Relaxed structures: P6/mmm LaCu2(0001) on Fm-3m SrO(100)

7 cells of LaCu2(0001) on 8 of SrO(100), with [1-100] along [011]; the film is strained by −1.8% and −2.9% in the plane and +4.0% along its normal. The learned potential PET-MAD placed the film on the substrate, for up to three pairs of terminations. DFT then relaxed up to 6 Å on each side of the interface, with the rest of the substrate held and the rest of the film rigid, and the same atoms of each slab alone.

The interface (42 Cu, 21 La, 56 O and 56 Sr atoms), relaxed in r2SCAN+rVV10:
175
Lattice="-7.2816 0 0 -3.6408 -14.5632 0 0 0 40.96" pbc="T T F"
Sr -7.282 -10.922 6.781
Sr -3.641 -10.922 6.781
Sr -7.282 -7.282 6.781
Sr -3.641 -7.282 6.781
Sr -7.282 -3.641 6.781
Sr -3.641 -3.641 6.781
Sr -3.641 0 6.781
Sr 0 0 6.781
O -9.103 -12.747 6.852
O -5.462 -12.747 6.852
O -9.103 -9.106 6.852
O -5.462 -9.106 6.852
O -5.462 -5.466 6.852
O -1.821 -5.466 6.852
O -5.462 -1.825 6.852
O -1.821 -1.825 6.852
Sr -9.102 -12.741 9.331
Sr -5.461 -12.741 9.331
O -7.283 -10.921 9.332
O -3.642 -10.921 9.332
Sr -9.102 -9.1 9.331
Sr -5.461 -9.1 9.331
O -7.283 -7.28 9.332
O -3.642 -7.28 9.332
Sr -5.461 -5.46 9.331
Sr -1.82 -5.46 9.331
O -7.283 -3.639 9.332
O -3.642 -3.639 9.332
Sr -5.461 -1.819 9.331
Sr -1.82 -1.819 9.331
O -3.642 0.001 9.332
O -0.001 0.001 9.332
O -9.102 -12.743 11.913
O -5.461 -12.743 11.913
Sr -7.282 -10.922 11.913
Sr -3.641 -10.922 11.913
O -9.102 -9.102 11.913
O -5.461 -9.102 11.913
Sr -7.282 -7.282 11.913
Sr -3.641 -7.282 11.913
O -5.461 -5.461 11.913
O -1.82 -5.461 11.913
Sr -7.282 -3.641 11.913
Sr -3.641 -3.641 11.913
O -5.461 -1.82 11.913
O -1.82 -1.82 11.913
Sr -3.641 0 11.913
Sr 0 0 11.913
Sr -9.102 -12.743 14.487
Sr -5.461 -12.743 14.487
O -7.282 -10.922 14.487
O -3.641 -10.922 14.487
Sr -9.102 -9.102 14.487
Sr -5.461 -9.102 14.487
O -7.282 -7.282 14.487
O -3.641 -7.282 14.487
Sr -5.461 -5.461 14.487
Sr -1.82 -5.461 14.487
O -7.282 -3.641 14.487
O -3.641 -3.641 14.487
Sr -5.461 -1.82 14.487
Sr -1.82 -1.82 14.487
O -3.641 0 14.487
O 0 0 14.487
O -9.102 -12.743 17.061
O -5.461 -12.743 17.061
Sr -7.282 -10.922 17.061
Sr -3.641 -10.922 17.061
O -9.102 -9.102 17.061
O -5.461 -9.102 17.061
Sr -7.282 -7.282 17.061
Sr -3.641 -7.282 17.061
O -5.461 -5.461 17.061
O -1.82 -5.461 17.061
Sr -7.282 -3.641 17.061
Sr -3.641 -3.641 17.061
O -5.461 -1.82 17.061
O -1.82 -1.82 17.061
Sr -3.641 0 17.061
Sr 0 0 17.061
O -7.28 -10.916 19.64
Sr -9.093 -9.118 19.592
Sr -5.467 -9.117 19.593
O -7.281 -7.268 19.576
O -3.64 -7.293 19.578
Sr -5.452 -5.444 19.593
Sr -1.827 -5.444 19.593
O -3.64 -3.645 19.64
Sr -9.094 -12.739 19.658
Sr -5.466 -12.739 19.658
O -3.64 -10.92 19.666
O -7.281 -3.642 19.666
Sr -5.454 -1.823 19.658
Sr -1.826 -1.823 19.658
O -7.281 0.001 19.689
O -3.64 0.001 19.674
Sr -7.28 -7.182 22.048
O -9.059 -9.04 22.097
O -5.499 -9.039 22.098
Sr -3.638 -7.38 22.053
O -5.42 -5.52 22.099
O -1.859 -5.519 22.098
O -9.076 -12.703 22.18
O -5.483 -12.703 22.18
Sr -7.279 -10.806 22.233
Sr -3.64 -3.752 22.233
O -5.436 -1.857 22.181
O -1.843 -1.857 22.181
Sr -7.28 -14.561 22.265
Sr -3.636 -10.902 22.263
Sr -7.282 -3.658 22.266
Sr -7.28 0.001 22.252
Cu -8.755 -12.556 24.213
Cu -5.798 -12.557 24.212
Cu -8.751 -8.549 24.165
Cu -5.809 -8.548 24.165
Cu -5.118 -6.005 24.16
Cu -2.156 -6.004 24.16
Cu -5.12 -1.999 24.213
Cu -2.162 -2 24.214
Cu -9.711 -14.556 25.039
Cu -4.847 -14.561 25.039
Cu -9.721 -10.507 25.095
Cu -4.83 -10.507 25.09
Cu -6.086 -4.046 25.098
Cu -1.195 -4.047 25.102
La -3.638 -8.033 26.313
La -7.278 -6.522 26.312
La -7.277 -10.46 26.506
La -3.639 -4.094 26.507
La -7.279 -14.558 26.569
La -3.64 -12.533 26.751
La -7.277 -2.016 26.754
Cu -9.71 -10.328 28.415
Cu -4.851 -10.328 28.417
Cu -6.066 -4.223 28.412
Cu -1.207 -4.222 28.413
Cu -8.492 -8.301 28.517
Cu -6.07 -8.299 28.528
Cu -4.847 -6.252 28.528
Cu -2.425 -6.25 28.517
Cu -9.666 -14.556 28.636
Cu -4.892 -14.556 28.636
Cu -8.491 -12.435 28.606
Cu -6.072 -12.435 28.605
Cu -4.846 -2.115 28.606
Cu -2.426 -2.115 28.606
La -7.279 -14.556 30.525
La -3.638 -12.475 30.525
La -7.279 -10.395 30.525
La -3.638 -8.314 30.525
La -7.279 -6.234 30.525
La -3.638 -4.153 30.525
La -7.279 -2.073 30.525
Cu -9.701 -14.553 32.561
Cu -4.838 -14.554 32.561
Cu -8.479 -12.473 32.561
Cu -6.06 -12.472 32.561
Cu -9.701 -10.392 32.561
Cu -4.838 -10.393 32.561
Cu -8.479 -8.312 32.561
Cu -6.06 -8.312 32.561
Cu -4.838 -6.232 32.561
Cu -2.419 -6.231 32.561
Cu -6.06 -4.151 32.561
Cu -1.198 -4.152 32.561
Cu -4.838 -2.071 32.561
Cu -2.419 -2.07 32.561
La -7.27 -14.557 34.273
La -3.63 -12.476 34.273
La -7.27 -10.396 34.273
La -3.63 -8.315 34.273
La -7.27 -6.235 34.273
La -3.63 -4.154 34.273
La -7.27 -2.074 34.273

The strained slab of P6/mmm LaCu2(0001) alone (42 Cu and 21 La atoms), relaxed in r2SCAN+rVV10:
63
Lattice="-7.2816 0 0 -3.6408 -14.5632 0 0 0 23.04" pbc="T T F"
Cu -9.713 -14.544 6.696
Cu -4.847 -14.545 6.698
Cu -8.487 -12.464 6.696
Cu -6.072 -12.462 6.695
Cu -9.711 -10.381 6.699
Cu -4.845 -10.384 6.699
Cu -8.484 -8.303 6.701
Cu -6.07 -8.302 6.7
Cu -4.844 -6.223 6.701
Cu -2.43 -6.221 6.701
Cu -6.07 -4.141 6.7
Cu -1.203 -4.144 6.699
Cu -4.844 -2.062 6.699
Cu -2.43 -2.062 6.699
La -7.28 -14.544 8.569
La -3.639 -12.465 8.569
La -7.278 -10.386 8.57
La -3.637 -8.304 8.573
La -7.277 -6.223 8.573
La -3.636 -4.143 8.572
La -7.278 -2.062 8.57
Cu -9.705 -14.547 10.574
Cu -4.855 -14.549 10.573
Cu -8.495 -12.469 10.575
Cu -6.063 -12.468 10.574
Cu -9.704 -10.388 10.573
Cu -4.855 -10.389 10.575
Cu -8.495 -8.309 10.574
Cu -6.063 -8.307 10.575
Cu -4.854 -6.227 10.577
Cu -2.421 -6.226 10.575
Cu -6.062 -4.145 10.575
Cu -1.213 -4.146 10.576
Cu -4.854 -2.065 10.574
Cu -2.422 -2.064 10.572
La -7.281 -14.553 12.553
La -3.64 -12.473 12.553
La -7.281 -10.393 12.553
La -3.64 -8.312 12.553
La -7.281 -6.232 12.553
La -3.64 -4.151 12.553
La -7.281 -2.071 12.553
Cu -9.702 -14.551 14.589
Cu -4.84 -14.552 14.588
Cu -8.481 -12.471 14.588
Cu -6.061 -12.47 14.589
Cu -9.702 -10.39 14.589
Cu -4.84 -10.391 14.588
Cu -8.481 -8.31 14.588
Cu -6.061 -8.309 14.589
Cu -4.84 -6.23 14.588
Cu -2.42 -6.229 14.589
Cu -6.061 -4.148 14.589
Cu -1.199 -4.149 14.588
Cu -4.84 -2.069 14.588
Cu -2.42 -2.068 14.589
La -7.272 -14.554 16.3
La -3.631 -12.474 16.3
La -7.272 -10.393 16.3
La -3.631 -8.313 16.3
La -7.272 -6.232 16.3
La -3.631 -4.152 16.3
La -7.272 -2.072 16.3

The interface (42 Cu, 21 La, 56 O and 56 Sr atoms), relaxed in r2SCAN+rVV10:
175
Lattice="-7.2816 0 0 -3.6408 -14.5632 0 0 0 40.96" pbc="T T F"
Sr -7.282 -10.922 6.631
Sr -3.641 -10.922 6.631
Sr -7.282 -7.282 6.631
Sr -3.641 -7.282 6.631
Sr -7.282 -3.641 6.631
Sr -3.641 -3.641 6.631
Sr -3.641 0 6.631
Sr 0 0 6.631
O -9.103 -12.747 6.702
O -5.462 -12.747 6.702
O -9.103 -9.106 6.702
O -5.462 -9.106 6.702
O -5.462 -5.466 6.702
O -1.821 -5.466 6.702
O -5.462 -1.825 6.702
O -1.821 -1.825 6.702
Sr -9.102 -12.741 9.181
Sr -5.461 -12.741 9.181
O -7.283 -10.921 9.183
O -3.642 -10.921 9.183
Sr -9.102 -9.1 9.181
Sr -5.461 -9.1 9.181
O -7.283 -7.28 9.183
O -3.642 -7.28 9.183
Sr -5.461 -5.46 9.181
Sr -1.82 -5.46 9.181
O -7.283 -3.639 9.183
O -3.642 -3.639 9.183
Sr -5.461 -1.819 9.181
Sr -1.82 -1.819 9.181
O -3.642 0.001 9.183
O -0.001 0.001 9.183
O -9.102 -12.743 11.763
O -5.461 -12.743 11.763
Sr -7.282 -10.922 11.763
Sr -3.641 -10.922 11.763
O -9.102 -9.102 11.763
O -5.461 -9.102 11.763
Sr -7.282 -7.282 11.763
Sr -3.641 -7.282 11.763
O -5.461 -5.461 11.763
O -1.82 -5.461 11.763
Sr -7.282 -3.641 11.763
Sr -3.641 -3.641 11.763
O -5.461 -1.82 11.763
O -1.82 -1.82 11.763
Sr -3.641 0 11.763
Sr 0 0 11.763
Sr -9.102 -12.743 14.337
Sr -5.461 -12.743 14.337
O -7.282 -10.922 14.337
O -3.641 -10.922 14.337
Sr -9.102 -9.102 14.337
Sr -5.461 -9.102 14.337
O -7.282 -7.282 14.337
O -3.641 -7.282 14.337
Sr -5.461 -5.461 14.337
Sr -1.82 -5.461 14.337
O -7.282 -3.641 14.337
O -3.641 -3.641 14.337
Sr -5.461 -1.82 14.337
Sr -1.82 -1.82 14.337
O -3.641 0 14.337
O 0 0 14.337
O -9.102 -12.743 16.912
O -5.461 -12.743 16.912
Sr -7.282 -10.922 16.912
Sr -3.641 -10.922 16.912
O -9.102 -9.102 16.912
O -5.461 -9.102 16.912
Sr -7.282 -7.282 16.912
Sr -3.641 -7.282 16.912
O -5.461 -5.461 16.912
O -1.82 -5.461 16.912
Sr -7.282 -3.641 16.912
Sr -3.641 -3.641 16.912
O -5.461 -1.82 16.912
O -1.82 -1.82 16.912
Sr -3.641 0 16.912
Sr 0 0 16.912
Sr -9.1 -9.103 19.449
Sr -5.459 -9.103 19.425
Sr -9.1 -12.746 19.475
Sr -5.459 -12.732 19.481
O -7.307 -10.932 19.476
O -3.612 -10.933 19.479
O -7.308 -7.274 19.476
O -3.611 -7.275 19.474
Sr -5.46 -5.473 19.477
Sr -1.818 -5.46 19.472
O -7.285 -3.637 19.52
O -3.634 -3.637 19.517
Sr -5.46 -1.83 19.5
Sr -1.818 -1.814 19.5
O -7.276 -0.005 19.522
O -3.643 -0.005 19.519
O -5.458 -9.099 21.826
Sr -7.28 -14.531 22.038
Sr -3.634 -14.529 22.043
O -5.46 -12.642 22.028
Sr -7.273 -10.88 21.988
Sr -3.643 -10.881 21.994
Sr -7.273 -7.321 21.99
Sr -3.643 -7.323 21.984
O -5.456 -5.564 22.009
Sr -7.282 -3.682 22.041
Sr -3.637 -3.682 22.036
O -9.096 -12.782 22.106
O -9.098 -9.105 22.097
O -1.82 -5.43 22.105
O -5.457 -1.914 22.126
O -1.817 -1.734 22.129
La -9.089 -13.081 24.814
La -5.467 -11.573 24.844
La -9.095 -9.116 24.79
La -1.823 -5.16 24.815
La -5.456 -2.55 24.782
La -1.813 -1.131 24.779
La -5.445 -6.703 24.857
Cu -6.63 -9.121 26.442
Cu -4.278 -9.136 26.441
Cu -4.247 -13.337 26.646
Cu -7.855 -11.187 26.579
Cu -3.05 -11.194 26.576
Cu -7.858 -7.058 26.583
Cu -3.054 -7.066 26.584
Cu -6.66 -4.918 26.646
Cu -7.881 -2.914 26.587
Cu -3.032 -2.914 26.582
Cu -6.667 -0.775 26.592
Cu -4.236 -0.775 26.586
Cu -6.659 -13.332 26.651
Cu -4.251 -4.923 26.65
La -9.094 -9.128 28.522
La -9.089 -13.256 28.577
La -5.455 -11.198 28.558
La -5.453 -7.06 28.564
La -1.818 -4.996 28.577
La -5.452 -2.843 28.566
La -1.814 -0.851 28.567
Cu -6.657 -13.287 30.584
Cu -4.239 -13.287 30.583
Cu -7.88 -11.206 30.583
Cu -3.016 -11.207 30.584
Cu -6.657 -9.127 30.584
Cu -4.239 -9.126 30.583
Cu -7.88 -7.045 30.583
Cu -3.016 -7.046 30.584
Cu -6.657 -4.966 30.584
Cu -4.239 -4.965 30.583
Cu -7.88 -2.885 30.583
Cu -3.016 -2.885 30.584
Cu -6.657 -0.805 30.584
Cu -4.239 -0.804 30.583
La -9.081 -13.285 32.575
La -5.441 -11.204 32.575
La -9.081 -9.124 32.575
La -5.441 -7.043 32.575
La -1.8 -4.963 32.575
La -5.441 -2.883 32.575
La -1.8 -0.802 32.575
Cu -6.649 -13.282 34.424
Cu -4.233 -13.283 34.427
Cu -7.874 -11.202 34.427
Cu -3.008 -11.202 34.424
Cu -6.649 -9.121 34.424
Cu -4.233 -9.122 34.427
Cu -7.874 -7.041 34.427
Cu -3.008 -7.041 34.424
Cu -6.649 -4.96 34.424
Cu -4.233 -4.961 34.427
Cu -7.874 -2.88 34.427
Cu -3.008 -2.88 34.424
Cu -6.649 -0.8 34.424
Cu -4.233 -0.8 34.427

The strained slab of P6/mmm LaCu2(0001) alone (42 Cu and 21 La atoms), relaxed in r2SCAN+rVV10:
63
Lattice="-7.2816 0 0 -3.6408 -14.5632 0 0 0 23.04" pbc="T T F"
La -9.092 -13.288 6.736
La -5.451 -11.208 6.736
La -9.092 -9.127 6.736
La -5.451 -7.047 6.736
La -1.81 -4.966 6.736
La -5.451 -2.886 6.736
La -1.81 -0.805 6.736
Cu -6.659 -13.286 8.466
Cu -4.243 -13.288 8.467
Cu -7.884 -11.207 8.467
Cu -3.019 -11.206 8.466
Cu -6.659 -9.126 8.466
Cu -4.243 -9.127 8.467
Cu -7.884 -7.046 8.467
Cu -3.019 -7.045 8.466
Cu -6.659 -4.965 8.466
Cu -4.243 -4.966 8.467
Cu -7.884 -2.885 8.467
Cu -3.019 -2.884 8.466
Cu -6.659 -0.804 8.466
Cu -4.243 -0.805 8.467
La -9.094 -13.286 10.444
La -5.453 -11.206 10.444
La -9.094 -9.125 10.444
La -5.453 -7.045 10.444
La -1.812 -4.964 10.444
La -5.453 -2.884 10.444
La -1.812 -0.803 10.444
Cu -6.658 -13.283 12.45
Cu -4.24 -13.282 12.448
Cu -7.881 -11.202 12.448
Cu -3.017 -11.202 12.45
Cu -6.658 -9.122 12.45
Cu -4.24 -9.121 12.448
Cu -7.881 -7.041 12.448
Cu -3.017 -7.041 12.45
Cu -6.658 -4.961 12.45
Cu -4.24 -4.96 12.448
Cu -7.881 -2.88 12.448
Cu -3.017 -2.881 12.45
Cu -6.658 -0.8 12.45
Cu -4.24 -0.799 12.448
La -9.082 -13.28 14.44
La -5.442 -11.2 14.44
La -9.082 -9.119 14.44
La -5.442 -7.039 14.44
La -1.801 -4.958 14.44
La -5.442 -2.878 14.44
La -1.801 -0.797 14.44
Cu -6.65 -13.277 16.29
Cu -4.234 -13.278 16.292
Cu -7.875 -11.197 16.292
Cu -3.01 -11.197 16.29
Cu -6.65 -9.117 16.29
Cu -4.234 -9.117 16.292
Cu -7.875 -7.036 16.292
Cu -3.01 -7.036 16.29
Cu -6.65 -4.956 16.29
Cu -4.234 -4.956 16.292
Cu -7.875 -2.876 16.292
Cu -3.01 -2.875 16.29
Cu -6.65 -0.795 16.29
Cu -4.234 -0.795 16.292
